Relaxed structures: NaGaGeSeS3

In NaGaGeSeS3, every Na atom was replaced by Li, K, Ag or Cs. Each began in the structure of NaGaGeSeS3, and the atoms and the lattice relaxed within its symmetry.

LiGaGeSeS3 (P1), relaxed in PBEsol:
7
Lattice="-2.9242 2.8192 4.8186 2.8529 -2.8402 4.7704 2.909 2.8234 -4.8358" pbc="T T T"
Se 4.261 1.427 -1.381
S 1.448 4.15 -1.288
Li 0.048 -0.047 0.085
S 1.574 1.44 1.24
Ge 2.885 0.013 2.347
Ga -0.059 0.015 4.791
S 1.254 1.405 6.036

KGaGeSeS3 (P1), relaxed in PBEsol:
7
Lattice="-3.4587 3.3128 4.2923 3.3479 -3.3303 4.2404 3.4194 3.2875 -4.3067" pbc="T T T"
K 3.46 3.239 -4.244
S 1.755 4.433 -1.244
Ga 3.327 3.298 -0.034
S 2.241 1.719 1.206
Ge 3.384 -0.004 2.083
Se 1.545 -1.21 2.995
S 1.044 1.605 5.443

AgGaGeSeS3 (P1), relaxed in PBEsol:
7
Lattice="-2.8992 2.8114 4.9896 2.8395 -2.8399 4.9511 2.8593 2.7978 -5.0129" pbc="T T T"
Se 4.149 1.4 -1.468
S 1.458 4.104 -1.359
Ag 0.043 -0.021 0.042
S 1.558 1.455 1.34
Ge 2.859 -0.007 2.438
Ga -0.05 0.006 4.978
S 1.246 1.358 6.296

CsGaGeSeS3 (P1), relaxed in PBEsol:
7
Lattice="-3.8933 3.3134 4.9384 3.2007 -3.1339 4.3036 3.7786 3.0198 -4.8081" pbc="T T T"
S 1.942 4.457 -1.557
S 2.725 1.139 0.117
Ge 3.39 0.135 1.994
Se 1.612 -0.528 3.448
Ga -0.423 0.307 4.633
Cs 2.755 2.818 4.804
S 0.227 1.349 6.541

AgGaGeSeS3 (P1), held on the lattice of NaGaGeSeS3, relaxed in r2SCAN:
7
Lattice="-3.2205 3.0258 4.5092 3.0891 -3.0344 4.4231 3.3109 3.1254 -4.5151" pbc="T T T"
Ag 3.35 3.063 -4.415
S 1.62 4.364 -1.18
S 1.957 1.576 1.097
Ge 3.193 0.068 2.181
Se 1.535 -1.287 3.216
Ga -0.087 0.024 4.485
S 1.204 1.59 5.589

AgGaGeSeS3 (P1), held on the lattice of NaGaGeSeS3, relaxed in PBEsol:
7
Lattice="-3.2098 3.0122 4.4584 3.0842 -3.0291 4.3826 3.2966 3.1163 -4.4699" pbc="T T T"
Ag 3.349 3.063 -4.379
S 1.601 4.377 -1.157
S 1.916 1.562 1.089
Ge 3.182 0.061 2.163
Se 1.535 -1.327 3.184
Ga -0.086 0.018 4.443
S 1.237 1.592 5.515
